Relaxed structures: P-3m1 CaMg2Bi2(0001) on Cmc21 Cs2Se3(110)

6 cells of CaMg2Bi2(0001) on 2 of Cs2Se3(110), with [1-100] along [001]; the film is strained by −0.4% and −1.6% in the plane and +0.7% along its normal. The learned potential PET-MAD placed the film on the substrate, for up to three pairs of terminations. DFT then relaxed up to 6 Å on each side of the interface, with the rest of the substrate held and the rest of the film rigid, and the same atoms of each slab alone.

The interface (36 Bi, 18 Ca, 32 Cs, 36 Mg and 48 Se atoms), relaxed in r2SCAN+rVV10:
170
Lattice="0 8.1684 0 -13.9719 0 0 0 0 61.44" pbc="T T F"
Cs -9.259 0.166 6.626
Cs -2.274 0.166 6.626
Se -12.792 1.187 6.561
Se -5.806 1.187 6.561
Se -7.106 2.558 7.987
Se -0.12 2.558 7.987
Cs -12.949 6.276 8.648
Cs -5.963 6.276 8.648
Se -9.432 5.402 8.871
Se -2.446 5.402 8.871
Se -7.697 1.204 9.848
Se -0.711 1.204 9.848
Cs -11.13 2.294 9.887
Cs -4.144 2.294 9.887
Se -10.072 6.759 10.729
Se -3.087 6.759 10.729
Se -11.586 5.374 11.958
Se -4.601 5.374 11.958
Cs -8.075 4.11 12.107
Cs -1.089 4.11 12.107
Cs -13.651 0.026 13.084
Cs -6.665 0.026 13.084
Se -10.139 1.29 13.233
Se -3.153 1.29 13.233
Se -11.64 2.663 14.477
Se -4.654 2.663 14.477
Cs -10.542 6.387 15.238
Cs -3.555 6.387 15.238
Se -6.993 5.374 15.412
Se -0.007 5.374 15.412
Se -12.277 1.29 16.319
Se -5.29 1.29 16.319
Cs -8.728 2.303 16.494
Cs -1.742 2.303 16.494
Se -7.629 6.747 17.254
Se -0.643 6.747 17.254
Se -9.13 5.374 18.498
Se -2.144 5.374 18.498
Cs -12.604 4.11 18.647
Cs -5.618 4.11 18.647
Cs -11.194 0.026 19.624
Cs -4.208 0.026 19.624
Se -7.683 1.29 19.773
Se -0.697 1.29 19.773
Se -9.183 2.663 21.017
Se -2.197 2.663 21.017
Cs -8.085 6.387 21.777
Cs -1.099 6.387 21.777
Se -11.522 5.374 21.952
Se -4.536 5.374 21.952
Se -9.82 1.29 22.859
Se -2.834 1.29 22.859
Cs -13.257 2.303 23.034
Cs -6.271 2.303 23.034
Se -12.159 6.747 23.794
Se -5.173 6.747 23.794
Se -13.659 5.374 25.038
Se -6.673 5.374 25.038
Cs -10.148 4.11 25.187
Cs -3.162 4.11 25.187
Cs -8.738 0.026 26.164
Cs -1.752 0.026 26.164
Se -12.212 1.29 26.313
Se -5.226 1.29 26.313
Se -13.757 2.652 27.542
Se -6.7 2.759 27.467
Cs -12.769 6.442 28.248
Se -9.322 5.306 28.306
Cs -5.682 6.437 28.521
Se -2.242 5.361 28.972
Se -0.514 1.21 29.279
Se -7.41 1.427 29.306
Cs -10.978 2.001 29.656
Cs -3.885 2.303 29.902
Se -9.555 7.034 29.912
Cs -13.844 4.064 31.163
Se -3.101 5.87 31.204
Cs -8.347 4.248 31.364
Se -11.353 6.613 31.519
Se -6.013 2.377 32.929
Mg -1.901 5.444 33.552
Mg -10.842 5.503 33.824
Mg -13.148 1.063 34.024
Mg -8.188 1.156 34.052
Mg -3.97 1.193 34.123
Mg -6.007 4.954 34.236
Bi -10.725 2.574 34.375
Bi -1.535 2.629 34.555
Bi -13.343 6.515 34.726
Bi -8.355 6.56 34.752
Bi -3.931 6.666 35.007
Bi -6.14 2.492 35.776
Ca -13.157 3.866 36.648
Ca -8.769 3.99 36.733
Ca -10.819 7.958 36.656
Ca -1.508 8.009 36.736
Ca -3.541 3.975 36.83
Ca -6.224 7.724 36.946
Bi -13.134 1.162 38.611
Bi -8.51 1.165 38.64
Bi -3.833 1.157 38.668
Bi -6.166 5.16 38.695
Bi -10.868 5.264 38.66
Bi -1.444 5.268 38.694
Mg -10.818 2.524 39.681
Mg -6.16 2.524 39.681
Mg -1.503 2.524 39.681
Mg -13.146 6.608 39.681
Mg -8.489 6.608 39.681
Mg -3.832 6.608 39.681
Mg -13.146 1.145 41.642
Mg -8.489 1.145 41.642
Mg -3.832 1.145 41.642
Mg -10.818 5.229 41.642
Mg -6.16 5.229 41.642
Mg -1.503 5.229 41.642
Bi -10.817 2.516 42.65
Bi -6.16 2.516 42.65
Bi -1.503 2.516 42.65
Bi -13.146 6.6 42.65
Bi -8.489 6.6 42.65
Bi -3.831 6.6 42.65
Ca -13.146 3.876 44.512
Ca -8.489 3.876 44.512
Ca -3.832 3.876 44.512
Ca -10.818 7.961 44.512
Ca -6.16 7.961 44.512
Ca -1.503 7.961 44.512
Bi -13.146 1.153 46.374
Bi -8.489 1.153 46.374
Bi -3.832 1.153 46.374
Bi -10.817 5.237 46.374
Bi -6.16 5.237 46.374
Bi -1.503 5.237 46.374
Mg -10.818 2.524 47.383
Mg -6.16 2.524 47.383
Mg -1.503 2.524 47.383
Mg -13.146 6.608 47.383
Mg -8.489 6.608 47.383
Mg -3.832 6.608 47.383
Mg -13.146 1.145 49.344
Mg -8.489 1.145 49.344
Mg -3.832 1.145 49.344
Mg -10.818 5.229 49.344
Mg -6.16 5.229 49.344
Mg -1.503 5.229 49.344
Bi -10.817 2.516 50.352
Bi -6.16 2.516 50.352
Bi -1.503 2.516 50.352
Bi -13.146 6.6 50.352
Bi -8.489 6.6 50.352
Bi -3.831 6.6 50.352
Ca -13.142 3.879 52.224
Ca -8.484 3.879 52.224
Ca -3.827 3.879 52.224
Ca -10.813 7.963 52.224
Ca -6.156 7.963 52.224
Ca -1.498 7.963 52.224
Bi -13.145 1.153 54.205
Bi -8.488 1.153 54.205
Bi -3.831 1.153 54.205
Bi -10.817 5.237 54.205
Bi -6.159 5.237 54.205
Bi -1.502 5.237 54.205
Mg -10.818 2.525 54.866
Mg -6.161 2.525 54.866
Mg -1.504 2.525 54.866
Mg -13.147 6.61 54.866
Mg -8.49 6.61 54.866
Mg -3.832 6.61 54.866

The strained slab of P-3m1 CaMg2Bi2(0001) alone (36 Bi, 18 Ca and 36 Mg atoms), relaxed in r2SCAN+rVV10:
90
Lattice="0 8.1684 0 -13.9719 0 0 0 0 34.56" pbc="T T F"
Mg -3.839 1.149 6.928
Mg -13.153 1.15 6.926
Mg -8.495 1.15 6.929
Mg -10.822 5.233 6.927
Mg -6.166 5.233 6.927
Mg -1.509 5.234 6.927
Bi -10.823 2.524 7.589
Bi -6.165 2.524 7.587
Bi -1.509 2.523 7.587
Bi -13.151 6.608 7.583
Bi -8.493 6.608 7.588
Bi -3.837 6.607 7.586
Ca -13.149 3.874 9.566
Ca -8.491 3.874 9.569
Ca -3.835 3.875 9.566
Ca -10.821 7.957 9.565
Ca -6.163 7.958 9.568
Ca -1.506 7.958 9.568
Bi -13.151 1.155 11.437
Bi -8.494 1.155 11.437
Bi -3.837 1.155 11.438
Bi -10.823 5.239 11.437
Bi -6.165 5.239 11.438
Bi -1.508 5.239 11.437
Mg -10.823 2.53 12.449
Mg -6.166 2.53 12.449
Mg -1.509 2.53 12.449
Mg -13.152 6.614 12.449
Mg -8.495 6.614 12.449
Mg -3.837 6.614 12.449
Mg -13.152 1.151 14.41
Mg -8.495 1.151 14.41
Mg -3.837 1.151 14.41
Mg -10.823 5.235 14.41
Mg -6.166 5.235 14.41
Mg -1.509 5.235 14.41
Bi -10.823 2.522 15.418
Bi -6.166 2.522 15.418
Bi -1.508 2.522 15.418
Bi -13.152 6.606 15.418
Bi -8.494 6.606 15.418
Bi -3.837 6.606 15.418
Ca -13.152 3.882 17.28
Ca -8.494 3.882 17.28
Ca -3.837 3.882 17.28
Ca -10.823 7.967 17.28
Ca -6.166 7.967 17.28
Ca -1.509 7.967 17.28
Bi -13.152 1.159 19.142
Bi -8.494 1.159 19.142
Bi -3.837 1.159 19.142
Bi -10.823 5.243 19.142
Bi -6.166 5.243 19.142
Bi -1.508 5.243 19.142
Mg -10.823 2.53 20.151
Mg -6.166 2.53 20.151
Mg -1.509 2.53 20.151
Mg -13.152 6.614 20.151
Mg -8.495 6.614 20.151
Mg -3.837 6.614 20.151
Mg -13.152 1.151 22.112
Mg -8.495 1.151 22.112
Mg -3.837 1.151 22.112
Mg -10.823 5.235 22.112
Mg -6.166 5.235 22.112
Mg -1.509 5.235 22.112
Bi -10.823 2.522 23.12
Bi -6.166 2.522 23.12
Bi -1.508 2.522 23.12
Bi -13.152 6.606 23.12
Bi -8.494 6.606 23.12
Bi -3.837 6.606 23.12
Ca -13.147 3.885 24.992
Ca -8.49 3.885 24.992
Ca -3.833 3.885 24.992
Ca -10.819 7.969 24.992
Ca -6.161 7.969 24.992
Ca -1.504 7.969 24.992
Bi -13.151 1.159 26.973
Bi -8.493 1.159 26.973
Bi -3.836 1.159 26.973
Bi -10.822 5.243 26.973
Bi -6.165 5.243 26.973
Bi -1.508 5.243 26.973
Mg -10.824 2.531 27.633
Mg -6.167 2.531 27.633
Mg -1.509 2.531 27.633
Mg -13.153 6.616 27.633
Mg -8.495 6.616 27.633
Mg -3.838 6.616 27.633
